Relaxed structures: I4/mmm Sr2TiO4(001) on I-4 Cu2ZnSnS4(100)

4 cells of Sr2TiO4(001) on 1 of Cu2ZnSnS4(100), with [1-10] along [010]; the film is strained by −1.7% and −1.9% in the plane and +1.4% along its normal. The learned potential PET-MAD placed the film on the substrate, for up to three pairs of terminations. DFT then relaxed up to 6 Å on each side of the interface, with the rest of the substrate held and the rest of the film rigid, and the same atoms of each slab alone.

The interface (18 Cu, 48 O, 36 S, 9 Sn, 24 Sr, 12 Ti and 9 Zn atoms), relaxed in r2SCAN+rVV10:
156
Lattice="5.3958 0 0 0 10.7689 0 0 0 57.6" pbc="T T F"
S 1.843 4.797 7.096
S 3.369 6.274 7.2
Sn 2.123 8.341 8.31
Zn 5.387 5.524 8.486
Cu 2.264 3.329 8.686
Cu 0.347 10.395 9.076
S 1.499 1.409 9.619
S 4.068 4.079 9.772
S 4.008 9.297 9.784
S 1.252 6.74 9.994
Cu 2.706 5.37 11.089
Zn 2.773 10.751 11.082
Sn 0.036 2.68 11.174
Cu 5.345 8.118 11.237
S 4.066 6.667 12.441
S 1.458 4.083 12.55
S 1.294 9.521 12.451
S 4.011 1.289 12.567
Cu 0 0 13.847
Cu 2.698 2.692 13.847
Zn 0 5.385 13.847
Sn 2.698 8.077 13.847
S 1.393 1.3 15.117
S 3.968 4.085 15.152
S 4.125 9.469 15.239
S 1.305 6.684 15.274
Zn 2.698 0 16.544
Sn 0 2.692 16.544
Cu 2.698 5.385 16.544
Cu 0 8.077 16.544
S 4.091 6.684 17.815
S 1.27 9.469 17.85
S 1.428 4.085 17.937
S 4.003 1.3 17.972
Cu 0 0 19.242
Cu 2.698 2.692 19.242
Zn 0 5.385 19.242
Sn 2.698 8.077 19.242
S 1.393 1.3 20.513
S 3.968 4.085 20.547
S 4.125 9.469 20.635
S 1.305 6.684 20.67
Zn 2.698 0 21.94
Sn 0 2.692 21.94
Cu 2.698 5.385 21.94
Cu 0 8.077 21.94
S 4.091 6.684 23.211
S 1.27 9.469 23.245
S 1.428 4.085 23.333
S 4.003 1.3 23.368
Cu 0 0 24.638
Cu 2.698 2.692 24.638
Zn 0 5.385 24.638
Sn 2.698 8.077 24.638
S 1.369 1.32 25.885
S 3.988 4.06 25.94
S 4.117 9.481 26.024
S 1.315 6.683 26.057
Cu 2.75 5.418 27.339
Cu 5.391 8.07 27.349
Zn 2.607 10.76 27.325
Sn 0.019 2.689 27.392
S 4.12 6.692 28.587
S 1.314 9.404 28.626
S 1.477 4.133 28.694
S 3.923 1.293 28.787
Cu 4.858 10.191 29.53
Cu 3.131 3.201 29.793
Zn 0.117 5.567 30.126
Sn 3.085 8.375 30.188
S 4.458 3.938 31.285
S 1.526 6.911 31.325
O 0.329 0.164 33.806
O 2.929 2.812 33.841
Sr 3.007 5.528 33.783
O 3.104 8.296 33.81
Sr 3.025 0.171 33.912
Sr 0.309 2.856 33.861
O 0.293 5.531 33.853
Sr 0.336 8.234 33.862
Ti 0.319 0.161 35.75
O 1.815 6.758 35.731
Ti 3.03 8.234 35.741
O 1.8 1.37 35.808
O 4.495 1.642 35.767
Ti 3.01 2.865 35.776
O 1.521 4.063 35.806
O 4.215 4.336 35.775
Ti 0.313 5.545 35.751
O 4.513 7.038 35.797
O 1.544 9.453 35.761
O 4.239 9.728 35.806
Sr 3.017 0.155 37.668
Sr 0.314 2.847 37.663
Sr 3.013 5.561 37.653
Sr 0.327 8.247 37.659
O 0.327 0.165 37.811
O 3.017 2.849 37.815
O 0.325 5.558 37.812
O 3.007 8.234 37.805
O 3.017 0.161 40.145
O 0.319 2.854 40.145
O 3.017 5.546 40.145
O 0.319 8.238 40.145
Sr 0.32 0.165 40.289
Sr 3.018 2.857 40.289
Sr 0.32 5.55 40.289
Sr 3.018 8.242 40.289
Ti 3.018 0.164 42.159
O 1.668 1.508 42.159
O 4.367 1.509 42.16
Ti 0.32 2.856 42.159
O 1.669 4.201 42.16
O 4.366 4.201 42.159
Ti 3.018 5.548 42.159
O 1.668 6.893 42.159
O 4.367 6.893 42.16
Ti 0.32 8.24 42.159
O 1.669 9.585 42.16
O 4.366 9.585 42.159
Sr 0.32 0.165 44.028
Sr 3.018 2.857 44.028
Sr 0.32 5.549 44.028
Sr 3.018 8.241 44.028
O 3.017 0.163 44.173
O 0.319 2.855 44.173
O 3.017 5.548 44.173
O 0.319 8.24 44.173
O 0.317 0.16 46.518
O 3.015 2.853 46.518
O 0.317 5.545 46.518
O 3.015 8.237 46.518
Sr 3.018 0.167 46.659
Sr 0.321 2.859 46.659
Sr 3.018 5.551 46.659
Sr 0.321 8.244 46.659
Ti 0.32 0.164 48.549
O 1.668 1.507 48.536
O 4.364 1.507 48.536
Ti 3.018 2.857 48.549
O 1.667 4.199 48.536
O 4.366 4.199 48.536
Ti 0.32 5.549 48.549
O 1.668 6.891 48.536
O 4.364 6.891 48.536
Ti 3.018 8.241 48.549
O 1.667 9.584 48.536
O 4.366 9.583 48.536
Sr 3.02 0.167 50.367
Sr 0.323 2.86 50.367
Sr 3.02 5.552 50.367
Sr 0.323 8.244 50.367
O 0.317 0.16 50.514
O 3.015 2.852 50.514
O 0.317 5.544 50.514
O 3.015 8.236 50.514

The strained slab of I4/mmm Sr2TiO4(001) alone (48 O, 24 Sr and 12 Ti atoms), relaxed in r2SCAN+rVV10:
84
Lattice="5.3958 0 0 0 10.7689 0 0 0 30.24" pbc="T T F"
O 0.351 0.157 6.764
O 3.048 2.848 6.764
O 0.35 5.541 6.764
O 3.048 8.233 6.764
Sr 3.048 0.157 6.901
Sr 0.35 2.848 6.901
Sr 3.048 5.54 6.901
Sr 0.35 8.234 6.901
Ti 0.35 0.157 8.734
O 1.809 1.392 8.743
O 4.507 1.612 8.743
Ti 3.048 2.849 8.734
O 1.589 4.084 8.741
O 4.287 4.305 8.743
Ti 0.35 5.541 8.732
O 1.81 6.776 8.742
O 4.507 6.997 8.742
Ti 3.048 8.233 8.732
O 1.589 9.469 8.743
O 4.287 9.689 8.742
Sr 3.048 0.155 10.638
Sr 0.35 2.849 10.637
Sr 3.048 5.541 10.637
Sr 0.349 8.232 10.638
O 0.35 0.156 10.765
O 3.048 2.849 10.765
O 0.35 5.541 10.765
O 3.048 8.234 10.765
O 3.048 0.155 13.111
O 0.35 2.847 13.111
O 3.048 5.539 13.111
O 0.35 8.232 13.111
Sr 0.351 0.159 13.255
Sr 3.049 2.851 13.255
Sr 0.351 5.543 13.255
Sr 3.049 8.235 13.255
Ti 3.049 0.157 15.125
O 1.699 1.502 15.124
O 4.397 1.502 15.125
Ti 0.351 2.849 15.125
O 1.699 4.194 15.125
O 4.396 4.194 15.124
Ti 3.049 5.542 15.125
O 1.699 6.886 15.124
O 4.397 6.887 15.125
Ti 0.351 8.234 15.125
O 1.699 9.579 15.125
O 4.396 9.579 15.124
Sr 0.351 0.158 16.994
Sr 3.049 2.85 16.994
Sr 0.351 5.543 16.994
Sr 3.049 8.235 16.994
O 3.048 0.157 17.139
O 0.35 2.849 17.139
O 3.048 5.541 17.139
O 0.35 8.233 17.139
O 0.348 0.154 19.484
O 3.046 2.846 19.484
O 0.348 5.538 19.484
O 3.046 8.231 19.484
Sr 3.049 0.161 19.625
Sr 0.351 2.853 19.625
Sr 3.049 5.545 19.625
Sr 0.351 8.237 19.625
Ti 0.35 0.158 21.515
O 1.698 1.5 21.502
O 4.395 1.5 21.502
Ti 3.048 2.85 21.515
O 1.697 4.193 21.502
O 4.396 4.192 21.502
Ti 0.35 5.542 21.515
O 1.698 6.885 21.502
O 4.395 6.885 21.502
Ti 3.048 8.235 21.515
O 1.697 9.577 21.502
O 4.396 9.577 21.502
Sr 3.051 0.161 23.333
Sr 0.353 2.853 23.333
Sr 3.051 5.546 23.333
Sr 0.353 8.238 23.333
O 0.348 0.153 23.48
O 3.046 2.846 23.48
O 0.348 5.538 23.48
O 3.046 8.23 23.48

The interface (18 Cu, 48 O, 36 S, 9 Sn, 24 Sr, 12 Ti and 9 Zn atoms), relaxed in r2SCAN+rVV10:
156
Lattice="5.3958 0 0 0 10.7689 0 0 0 57.6" pbc="T T F"
S 1.429 9.623 6.789
S 3.938 6.584 6.854
Sn 2.661 8.156 8.103
Cu 0.255 10.191 8.496
Zn 5.148 5.97 8.554
Cu 2.686 2.675 9.321
S 1.24 1.166 9.647
S 4.138 4.163 9.699
S 1.423 6.748 9.797
S 4.058 9.38 9.777
Cu 2.729 5.372 11.074
Cu 0.019 8.05 11.058
Zn 2.709 10.719 11.072
Sn 0.029 2.676 11.162
S 4.102 6.687 12.374
S 1.262 9.462 12.412
S 3.975 1.28 12.537
S 1.463 4.11 12.508
Cu 0 0 13.8
Cu 2.698 2.692 13.8
Zn 0 5.385 13.8
Sn 2.698 8.077 13.8
S 1.393 1.3 15.071
S 3.968 4.085 15.105
S 1.305 6.684 15.228
S 4.125 9.469 15.193
Zn 2.698 0 16.498
Sn 0 2.692 16.498
Cu 2.698 5.385 16.498
Cu 0 8.077 16.498
S 4.091 6.684 17.768
S 1.27 9.469 17.803
S 4.003 1.3 17.925
S 1.428 4.085 17.891
Cu 0 0 19.196
Cu 2.698 2.692 19.196
Zn 0 5.385 19.196
Sn 2.698 8.077 19.196
S 1.393 1.3 20.466
S 3.968 4.085 20.501
S 1.305 6.684 20.623
S 4.125 9.469 20.589
Zn 2.698 0 21.894
Sn 0 2.692 21.894
Cu 2.698 5.385 21.894
Cu 0 8.077 21.894
S 4.091 6.684 23.164
S 1.27 9.469 23.199
S 4.003 1.3 23.321
S 1.428 4.085 23.287
Cu 0 0 24.592
Cu 2.698 2.692 24.592
Zn 0 5.385 24.592
Sn 2.698 8.077 24.592
S 1.433 1.27 25.864
S 3.923 4.119 25.889
S 1.28 6.695 26.025
S 4.147 9.455 25.989
Sn 5.353 2.661 27.213
Cu 2.638 5.364 27.316
Zn 2.706 10.713 27.33
Cu 5.366 8.049 27.371
S 3.945 6.742 28.602
S 1.363 9.372 28.622
S 1.25 4.141 28.7
S 4.146 1.182 28.779
Cu 2.705 2.682 29.168
Zn 0.228 5.926 29.8
Cu 5.183 10.252 29.85
Sn 2.755 8.169 30.327
S 1.353 6.639 31.534
S 4.091 9.633 31.612
O 2.581 2.635 34.061
O 5.251 5.301 34.056
O 2.58 8.017 34.082
Sr 5.279 8.02 34.148
O 5.313 10.753 34.063
Sr 5.276 2.632 34.195
Sr 2.58 5.305 34.184
Sr 2.575 10.734 34.177
O 4.049 1.411 36.045
Ti 2.579 2.635 36.042
O 1.11 3.861 36.039
Ti 5.276 5.331 36.032
O 1.354 6.545 36.033
O 4.055 6.797 36.039
Ti 2.58 8.02 36.012
O 1.104 9.242 36.039
O 3.806 9.495 36.029
Ti 5.278 10.709 36.043
O 1.351 1.171 36.057
O 3.809 4.099 36.053
Sr 5.277 2.64 37.933
Sr 2.579 5.336 37.932
Sr 5.278 8.016 37.929
Sr 2.58 10.703 37.932
O 2.579 2.637 38.067
O 5.279 5.328 38.063
O 2.581 8.021 38.066
O 5.275 10.709 38.063
O 5.277 2.633 40.408
O 2.579 5.325 40.408
O 5.277 8.017 40.408
O 2.579 10.71 40.408
Sr 2.58 2.637 40.552
Sr 5.278 5.329 40.552
Sr 2.58 8.021 40.552
Sr 5.278 10.713 40.552
O 1.23 1.288 42.421
O 3.929 1.288 42.422
Ti 5.278 2.635 42.422
O 1.231 3.98 42.422
O 3.928 3.98 42.421
Ti 2.58 5.327 42.422
O 1.23 6.672 42.421
O 3.929 6.672 42.422
Ti 5.278 8.02 42.422
O 1.231 9.365 42.422
O 3.928 9.364 42.421
Ti 2.58 10.712 42.422
Sr 2.58 2.636 44.291
Sr 5.278 5.328 44.291
Sr 2.58 8.021 44.291
Sr 5.278 10.713 44.291
O 5.277 2.635 44.436
O 2.579 5.327 44.436
O 5.277 8.019 44.436
O 2.579 10.712 44.436
O 2.577 2.632 46.781
O 5.275 5.324 46.781
O 2.577 8.016 46.781
O 5.275 10.709 46.781
Sr 5.278 2.639 46.922
Sr 2.58 5.331 46.922
Sr 5.278 8.023 46.922
Sr 2.58 10.715 46.922
O 1.23 1.286 48.799
O 3.926 1.286 48.799
Ti 2.58 2.636 48.812
O 1.229 3.978 48.799
O 3.928 3.978 48.799
Ti 5.278 5.328 48.812
O 1.23 6.671 48.799
O 3.926 6.671 48.799
Ti 2.58 8.021 48.812
O 1.229 9.363 48.799
O 3.928 9.363 48.799
Ti 5.278 10.713 48.812
Sr 5.28 2.639 50.63
Sr 2.582 5.331 50.63
Sr 5.28 8.024 50.63
Sr 2.582 10.716 50.63
O 2.577 2.631 50.777
O 5.275 5.324 50.777
O 2.577 8.016 50.777
O 5.275 10.708 50.777
